Relaxed structures from a DFT study of these cases:
- a Si dangling bond (backed by two Ge and one O) with added CH3 near the interface of HfO2/SiO2 on Si0.75Ge0.25(001) strained to Si
- a Si dangling bond (backed by two Ge and one O) near the interface of HfO2/SiO2 on Si0.75Ge0.25(001) strained to Si

They can include metastable forms and reference structures, such as a clean host or a free molecule. Learned potentials proposed many of the starting structures, and made any amorphous part.

A periodic cell (CGe22H6Hf33O130Si100), relaxed in r2SCAN:
292
Lattice="10.8885 0 0 0 10.8885 0 1.0626 -0.3853 38.1647" pbc="T T T"
O 2.847 2.761 0.072
O 8.286 8.143 0.127
Si 4.043 3.866 0.231
Si 4.059 9.317 0.219
Si 9.463 9.266 0.213
Si 1.602 1.739 0.321
Si 1.932 7.005 0.322
Si 7.199 6.97 0.409
Si 7.511 1.818 0.498
Si 9.156 3.573 0.499
Ge 2.855 0.031 1.492
Si 0.209 8.118 1.521
Si 8.498 0.045 1.64
Si 5.673 2.774 1.61
Ge 5.561 8.15 1.63
Ge 8.302 5.385 1.741
Si 3.047 5.483 1.658
Ge 0.073 2.731 1.769
Si 4.287 1.36 2.924
Si 1.528 9.514 2.946
Ge 1.546 4.187 3.015
Si 9.787 6.782 2.987
Ge 6.997 9.595 2.961
Si 6.911 4.085 3.138
Si 4.32 6.786 3.12
Si 9.759 1.279 3.177
Si 5.602 0.03 4.368
Ge 2.927 2.712 4.359
Si 8.34 2.703 4.429
Si 0.191 5.494 4.444
Si 2.901 8.191 4.367
Ge 8.38 8.154 4.357
Si 5.64 5.457 4.52
Si 0.261 10.826 4.458
Si 1.579 1.351 5.804
Si 6.967 1.355 5.751
Si 4.251 4.086 5.787
Si 9.724 4.084 5.786
Si 1.559 6.844 5.757
Si 7.026 6.82 5.831
Si 4.275 9.539 5.767
Si 9.737 9.509 5.77
Ge 8.352 -0.007 7.134
Ge 5.606 2.703 7.147
Si 2.957 0.029 7.168
Si 0.202 2.72 7.161
Ge 2.899 5.469 7.16
Si 8.399 5.463 7.175
Ge 11.059 8.136 7.171
Si 5.644 8.186 7.169
Si 9.728 1.36 8.528
Si 1.535 4.094 8.549
Ge 6.989 4.109 8.543
Si 4.306 6.809 8.547
Ge 1.56 9.555 8.544
Si 4.284 1.359 8.589
Si 9.714 6.789 8.602
Si 7.002 9.527 8.561
Si 5.684 0.018 9.935
Si 11.028 -0.008 9.913
Si 2.94 2.783 9.903
Si 5.623 5.459 9.947
Si 8.352 8.175 9.946
Ge 8.35 2.69 9.952
Si 11.087 5.437 9.952
Ge 2.952 8.164 9.959
Si 1.544 1.386 11.136
Si 9.694 4.103 11.289
Si 1.552 6.795 11.331
Si 6.976 6.819 11.292
Si 4.364 9.551 11.29
Si 6.993 1.333 11.4
Si 4.3 4.104 11.361
Si 9.687 9.534 11.356
Ge 2.95 0.096 12.512
Ge 11.048 2.649 12.551
Si 2.968 5.523 12.708
Ge 8.325 5.465 12.699
Si 11.087 8.171 12.686
Si 8.328 -0.033 12.803
Si 5.652 2.722 12.766
Ge 5.673 8.18 12.753
Ge 1.554 4.062 13.892
Si 1.636 9.586 13.882
Si 4.279 1.321 14.082
Si 9.759 1.309 14.073
Si 9.735 6.839 14.084
Si 6.975 4.092 14.168
Si 4.227 6.901 14.192
Ge 7.025 9.513 14.354
Si 2.633 2.493 15.238
Si 10.91 5.202 15.239
Si 0.537 0.167 15.307
Si 8.703 2.959 15.329
Si 3.248 8.759 15.361
Si 5.045 10.407 15.407
Si 5.83 5.749 15.454
Si 8.245 7.823 15.632
O 1.561 1.365 15.751
O 9.808 4.092 15.808
O 7.055 6.739 15.895
H 0.79 5.812 16.345
O 3.062 3.294 16.584
O 8.168 2.185 16.668
O 11.178 10.236 16.714
H 5.283 -0.049 16.815
O 2.465 8.64 16.833
O 5.105 5.402 16.875
O 8.892 8.065 17.129
Si 1.266 9.354 17.687
Si 2.59 3.371 18.128
O 6.472 3.549 18.054
Si 7.854 2.711 18.166
O 1.065 3.965 18.238
O 10.026 5.899 18.167
Si 5.308 4.648 18.281
Si 9.779 7.489 18.367
O 11.211 8.24 18.388
O 2.68 1.892 18.75
O 9.223 3.457 18.661
O 3.822 4.211 18.8
Si 10.499 4.479 18.813
O 1.951 10.257 18.844
O 7.442 1.496 19.126
O 5.942 5.575 19.451
Si 2.058 0.749 19.689
O 8.997 7.732 19.797
O 0.558 1.273 20.053
O 6.659 10.069 20.146
Si 7.524 0.545 20.416
O 10.726 4.727 20.385
O 9.12 0.254 20.605
O 2.919 0.564 21.04
Si 6.384 5.187 20.964
Si 10.383 1.03 21.219
O 7.828 4.53 21.236
Si 9.194 7.989 21.39
Hf 5.994 8.797 21.476
O 5.281 4.155 21.595
O 6.38 6.659 21.67
O 10.364 8.951 21.747
O 7.067 1.213 21.807
O 3.248 5.754 21.824
Hf 9.713 4.461 21.99
O 4.142 8.228 22.041
O 10.024 2.414 22.063
O 9.32 6.578 22.244
O 7.854 8.569 22.218
O 2.849 3.137 22.325
O 1.544 7.692 22.313
Si 3.886 4.362 22.351
O 11.037 0.278 22.5
Si 3.009 7.182 22.53
O 5.387 10.275 22.739
Hf 3.144 1.03 22.948
O 11.288 4.811 23.306
Hf 0.689 9.232 23.286
Hf 7.578 6.635 23.494
O 2.58 9.952 23.452
Hf 6.574 0.847 23.696
O 4.899 1.955 23.744
O 1.586 1.811 23.893
O 3.836 4.597 24.009
O 6.465 5.006 23.978
Hf 10.43 1.537 24.12
O 8.855 4.862 24.112
O 8.404 1.979 24.167
O 3.342 7.204 24.206
O 5.875 7.614 24.198
Hf 1.842 3.825 24.332
Hf 4.434 9.191 24.288
O 11.457 7.827 24.822
Hf 10.426 6.031 24.892
O 8.726 7.452 24.947
O 10.632 10.599 24.896
Hf 5.035 5.921 25.142
O 6.215 10.145 25.054
O 3.712 0.334 25.218
Hf 7.498 3.604 25.171
O 10.996 3.071 25.418
O 1.376 5.478 25.625
O 6.576 1.67 25.706
Hf 4.538 2.197 25.88
O 2.713 3.009 26.058
O 5.583 4.01 26.09
Hf 2.151 7.315 26.169
O 3.711 8.77 26.19
O 6.695 6.272 26.481
O 3.755 6.022 26.666
O 8.598 9.769 26.682
O 9.786 5.995 26.767
Hf 6.813 -0.247 26.919
Hf 8.294 7.586 26.942
Hf 10.517 10.416 26.95
O 1.452 0.773 27.009
O 1.278 9.118 27.028
O 7.993 3.757 27.063
Hf 3.016 10.471 27.064
O 9.921 1.45 27.192
Hf 0.937 2.713 27.315
O 4.688 0.888 27.512
O 6.491 8.814 27.721
Hf 6.506 4.916 28.049
O 1.938 6.9 28.229
O 9.971 7.947 28.176
O 7.263 1.132 28.351
O 10.388 3.913 28.358
Hf 8.874 2.495 28.533
O 2.239 3.791 28.476
O 4.902 3.668 28.614
Hf 3.376 5.472 28.65
O 8.02 6.173 28.705
Hf 9.953 5.856 28.907
O 5.221 6.388 29.006
O 2.77 9.715 29.026
O 10.617 10.333 29.035
Hf 0.832 8.511 29.137
Hf 5.595 1.88 29.363
O 0.926 1.866 29.504
O 7.296 3.47 29.559
Hf 5.762 8.327 29.553
O 5.406 10.481 29.82
O 3.728 1.504 30.055
O 11.063 6.941 30.273
O 9.278 1.885 30.429
Hf 2.358 2.969 30.355
O 2.904 5.116 30.537
O 7.379 8.207 30.532
Hf 10.899 0.492 30.741
Hf 3.603 10.357 30.68
O 9.534 4.673 30.884
O 0.922 9.363 31.047
O 4.4 8.468 31.056
O 5.847 2.511 31.396
Hf 7.926 3.249 31.548
O 1.949 0.855 31.758
O 1.051 3.692 31.8
Si 10.574 4.51 32.1
Si 7.706 8.408 32.101
O 3.496 3.381 32.227
O 7.072 4.935 32.224
Hf 11.159 7.874 32.303
O 9.879 0.095 32.431
O 2.387 7.217 32.426
O 9.167 7.846 32.366
O 7.459 9.955 32.477
Hf 2.508 5.186 32.611
Si 4.829 2.607 32.671
O 7.803 1.711 32.78
O 11.231 5.817 32.772
O 6.495 7.595 32.918
O 3.213 9.84 32.869
O 4.263 1.122 33.047
Si 8.407 0.253 33.077
Si 2.749 0.48 33.148
O 4.719 5.945 33.094
Hf 4.046 7.951 33.131
O 9.752 3.594 33.2
Si 6.369 5.94 33.242
O 5.434 3.335 34.002
O 11.189 8.726 34.095
O 1.92 0.788 34.462
O 2.427 5.178 34.573
O 8.268 0.085 34.702
O 7.178 5.839 34.657
Si 9.981 3.451 34.861
O 3.411 7.58 34.99
O 11.504 2.895 35.201
O 8.78 2.538 35.399
O 9.648 4.932 35.4
O 9.244 7.478 35.4
O 3.483 2.548 35.478
Si 5.108 2.817 35.531
Si 10.748 8.136 35.525
Si 1.95 1.971 35.581
Si 8.485 6.061 35.612
Si 2.422 6.42 35.607
Si 7.81 1.269 35.703
O 6.196 1.592 35.664
O 11.807 6.966 35.875
H 5.998 8.381 36.224
H 5.346 10.033 36.162
O 5.432 3.806 36.789
O 10.809 9.2 36.782
C 5.931 9.333 36.759
H 6.937 9.727 36.883
O 1.849 1.277 37.04
O 2.802 5.821 37.075
O 7.872 5.963 37.112
O 8.149 0.806 37.203
H 10.703 3.621 37.339
O 3.926 7.875 38.032

A periodic cell (CGe22H6Hf33O130Si100), relaxed in HSE06:
292
Lattice="10.8885 0 0 0 10.8885 0 1.0626 -0.3853 38.1647" pbc="T T T"
O 2.848 2.748 0.098
Si 4.041 3.852 0.245
O 8.288 8.136 0.153
Si 4.051 9.318 0.238
Si 9.465 9.255 0.227
Si 1.604 1.727 0.336
Si 1.932 7.005 0.329
Si 7.199 6.967 0.42
Si 7.506 1.81 0.516
Si 9.145 3.56 0.521
Ge 2.851 0.025 1.518
Si 0.209 8.109 1.534
Si 8.497 0.036 1.649
Si 5.669 2.765 1.627
Ge 5.557 8.144 1.64
Si 3.045 5.476 1.661
Ge 0.068 2.722 1.779
Ge 8.297 5.377 1.756
Si 4.286 1.353 2.939
Ge 1.542 4.183 3.018
Si 9.787 6.774 2.995
Si 1.522 9.504 2.96
Ge 6.994 9.59 2.969
Si 4.316 6.776 3.127
Si 9.755 1.268 3.186
Si 6.905 4.077 3.15
Si 5.6 0.023 4.376
Ge 2.923 2.708 4.364
Si 8.338 2.696 4.432
Si 0.188 5.486 4.449
Ge 8.377 8.146 4.361
Si 2.899 8.183 4.372
Si 5.636 5.451 4.529
Si 0.257 10.818 4.467
Si 1.576 1.345 5.808
Si 6.965 1.349 5.752
Si 4.246 4.081 5.791
Si 9.721 4.077 5.788
Si 1.556 6.838 5.757
Si 7.023 6.814 5.835
Si 4.272 9.531 5.77
Si 9.733 9.502 5.773
Ge 8.349 -0.012 7.133
Ge 5.602 2.696 7.147
Si 2.955 0.024 7.167
Si 0.199 2.714 7.16
Ge 2.895 5.465 7.161
Si 8.397 5.457 7.174
Ge 11.056 8.129 7.171
Si 5.642 8.181 7.169
Si 9.726 1.355 8.525
Si 1.531 4.088 8.547
Ge 6.987 4.104 8.541
Si 4.304 6.804 8.545
Ge 1.558 9.551 8.541
Si 4.281 1.353 8.588
Si 9.712 6.782 8.601
Si 6.999 9.521 8.559
Si 5.682 0.013 9.93
Si 11.024 -0.013 9.907
Ge 8.348 2.684 9.948
Si 2.937 2.78 9.897
Si 11.086 5.431 9.947
Si 5.619 5.454 9.94
Si 8.349 8.17 9.938
Ge 2.951 8.16 9.954
Si 1.541 1.382 11.124
Si 9.692 4.1 11.28
Si 1.55 6.791 11.324
Si 6.972 6.816 11.278
Si 4.365 9.547 11.284
Si 9.684 9.53 11.346
Si 6.989 1.327 11.394
Si 4.297 4.1 11.351
Ge 2.949 0.095 12.499
Ge 11.045 2.643 12.539
Si 2.97 5.524 12.697
Ge 8.321 5.464 12.683
Ge 5.674 8.176 12.743
Si 11.084 8.167 12.673
Si 8.327 -0.039 12.791
Si 5.647 2.718 12.754
Ge 1.554 4.061 13.873
Si 1.635 9.581 13.865
Si 4.276 1.319 14.068
Si 9.755 1.303 14.059
Si 6.971 4.091 14.147
Si 9.729 6.838 14.067
Si 4.229 6.898 14.183
Ge 7.026 9.507 14.341
Si 2.629 2.49 15.222
Si 10.9 5.197 15.214
Si 0.538 0.164 15.286
Si 8.694 2.956 15.307
Si 3.249 8.759 15.339
Si 5.836 5.746 15.442
Si 5.044 10.403 15.384
Si 8.245 7.819 15.622
O 1.557 1.364 15.719
O 9.797 4.089 15.771
O 7.058 6.736 15.877
H 0.77 5.801 16.328
O 8.157 2.193 16.649
O 3.048 3.287 16.571
O 11.188 10.239 16.695
H 5.281 -0.059 16.792
O 2.473 8.649 16.814
O 5.122 5.388 16.863
O 8.894 8.06 17.117
Si 1.275 9.361 17.667
Si 2.583 3.374 18.114
O 6.467 3.533 18.06
Si 7.857 2.71 18.15
O 1.065 3.977 18.231
O 10.04 5.91 18.166
Si 5.31 4.639 18.271
Si 9.789 7.497 18.356
O 11.218 8.249 18.364
O 9.22 3.471 18.63
O 2.663 1.901 18.743
O 3.821 4.209 18.777
Si 10.498 4.485 18.803
O 1.957 10.262 18.825
O 7.469 1.491 19.112
O 5.938 5.563 19.445
Si 2.052 0.75 19.675
O 9.019 7.747 19.789
O 11.436 1.253 20.045
O 6.656 10.075 20.132
Si 7.523 0.546 20.406
O 10.709 4.711 20.376
O 9.113 0.25 20.616
O 2.913 0.576 21.024
Si 6.373 5.187 20.961
Si 10.379 1.025 21.217
O 7.813 4.533 21.245
Si 9.193 7.985 21.384
Hf 5.99 8.796 21.455
O 5.267 4.165 21.595
O 6.367 6.659 21.66
O 7.056 1.213 21.791
O 3.238 5.765 21.832
O 10.351 8.944 21.778
Hf 9.702 4.46 21.986
O 4.146 8.233 22.041
O 10.025 2.409 22.058
O 9.31 6.571 22.229
O 7.845 8.555 22.197
O 2.844 3.153 22.331
O 1.551 7.711 22.314
Si 3.877 4.375 22.355
O 11.036 0.278 22.497
Si 3.01 7.195 22.533
O 5.41 10.258 22.737
Hf 3.127 1.04 22.932
O 11.268 4.806 23.309
Hf 0.694 9.24 23.292
O 2.59 9.964 23.445
Hf 7.569 6.635 23.484
Hf 6.572 0.851 23.682
O 4.883 1.938 23.732
O 1.578 1.824 23.88
O 3.832 4.605 24.009
O 6.462 5.011 23.986
Hf 10.43 1.547 24.111
O 8.846 4.867 24.106
O 8.399 1.986 24.162
O 3.343 7.216 24.205
O 5.873 7.61 24.205
Hf 1.835 3.834 24.335
Hf 4.439 9.198 24.287
O 11.454 7.833 24.823
Hf 10.417 6.037 24.887
O 8.719 7.442 24.94
O 10.636 10.616 24.897
O 6.214 10.158 25.054
O 3.706 0.335 25.23
Hf 7.491 3.611 25.175
Hf 5.034 5.921 25.15
O 10.999 3.067 25.419
O 1.368 5.488 25.613
O 6.567 1.681 25.685
Hf 4.53 2.191 25.865
O 2.707 3.01 26.051
O 5.577 4.011 26.093
Hf 2.149 7.32 26.17
O 3.703 8.777 26.186
O 6.691 6.273 26.489
O 3.747 6.031 26.668
O 8.604 9.77 26.68
O 9.782 6.002 26.764
Hf 6.821 -0.242 26.915
Hf 8.297 7.584 26.94
O 1.455 0.775 27.02
O 1.278 9.124 27.034
Hf 10.524 10.43 26.95
O 7.98 3.758 27.069
Hf 3.017 10.473 27.072
O 9.927 1.458 27.204
Hf 0.935 2.714 27.319
O 4.689 0.902 27.509
O 6.502 8.827 27.726
Hf 6.507 4.923 28.057
O 1.935 6.903 28.226
O 9.973 7.939 28.178
O 7.257 1.143 28.341
O 10.384 3.918 28.358
Hf 8.87 2.503 28.537
O 2.24 3.79 28.478
O 4.906 3.685 28.633
Hf 3.376 5.475 28.651
O 8.022 6.179 28.704
Hf 9.955 5.863 28.904
O 5.215 6.403 29.006
O 2.772 9.716 29.035
O 10.621 10.331 29.031
Hf 0.83 8.514 29.137
Hf 5.594 1.886 29.362
O 0.925 1.871 29.518
O 7.296 3.469 29.568
Hf 5.769 8.338 29.557
O 5.402 10.485 29.811
O 3.732 1.509 30.06
O 11.061 6.943 30.272
O 9.269 1.877 30.425
Hf 2.36 2.975 30.358
O 2.895 5.112 30.535
O 7.38 8.225 30.542
Hf 10.895 0.49 30.74
Hf 3.608 10.366 30.685
O 9.543 4.655 30.907
O 0.906 9.361 31.045
O 4.415 8.485 31.065
O 5.855 2.502 31.405
Hf 7.93 3.246 31.554
O 1.952 0.845 31.761
O 1.066 3.692 31.814
Si 10.587 4.501 32.118
Si 7.717 8.415 32.107
O 3.511 3.391 32.219
O 7.08 4.929 32.244
Hf 11.163 7.871 32.306
O 9.885 0.103 32.434
O 2.4 7.219 32.428
O 9.176 7.852 32.362
O 7.473 9.958 32.495
Hf 2.518 5.191 32.613
Si 4.831 2.607 32.674
O 7.82 1.713 32.789
O 11.246 5.816 32.767
O 6.513 7.596 32.923
O 3.222 9.845 32.87
O 4.256 1.127 33.044
Si 8.42 0.257 33.087
O 4.739 5.958 33.103
Hf 4.056 7.954 33.135
Si 2.749 0.48 33.151
O 9.783 3.592 33.228
Si 6.386 5.946 33.252
O 5.426 3.325 34.011
O 11.187 8.715 34.103
O 1.924 0.791 34.464
O 2.441 5.192 34.573
O 8.284 0.09 34.711
O 7.193 5.846 34.666
Si 10.002 3.447 34.886
O 3.425 7.588 34.992
O 11.52 2.891 35.235
O 8.805 2.528 35.416
O 9.651 4.922 35.425
O 9.26 7.466 35.416
O 3.494 2.529 35.496
Si 5.114 2.804 35.541
Si 10.759 8.13 35.535
Si 1.961 1.957 35.598
Si 8.495 6.056 35.627
Si 2.44 6.429 35.608
Si 7.825 1.269 35.713
O 6.215 1.593 35.663
O 11.826 6.971 35.881
H 5.989 8.411 36.236
H 5.31 10.052 36.197
O 5.433 3.782 36.806
O 10.814 9.186 36.798
C 5.91 9.354 36.781
H 6.908 9.763 36.91
O 1.866 1.254 37.05
O 2.816 5.832 37.077
O 7.876 5.966 37.123
O 8.148 0.811 37.217
H 10.683 3.604 37.358
O 3.915 7.884 38.058
